Relaxed surfaces of CaInN (Pmma)

Miller indices refer to the conventional cell with roughly a = 6.3 Å, b = 3.5 Å, c = 5.5 Å. A slab's termination, or an adsorbate's site, needn't be the most stable one. Unless it was free, the lattice is the bulk crystal's, which may come from another functional.

A (001) slab (6 Ca, 6 In and 6 N atoms), relaxed in r2SCAN:
18
Lattice="3.3882 0 0 0 6.0377 0 0 0 29.6041" pbc="T T F"
In 1.694 4.528 7.494
Ca 0 1.509 8.15
N 1.694 0.011 9.081
N 1.694 3.008 9.081
Ca 0 4.528 10.11
In 1.694 1.509 10.708
In 1.694 4.528 13.218
Ca 0 1.509 13.786
N 1.694 0 14.802
N 1.694 3.019 14.802
Ca 0 4.528 15.819
In 1.694 1.509 16.386
In 1.694 4.528 18.896
Ca 0 1.509 19.494
N 1.694 3.029 20.523
N 1.694 6.027 20.523
Ca 0 4.528 21.454
In 1.694 1.509 22.111
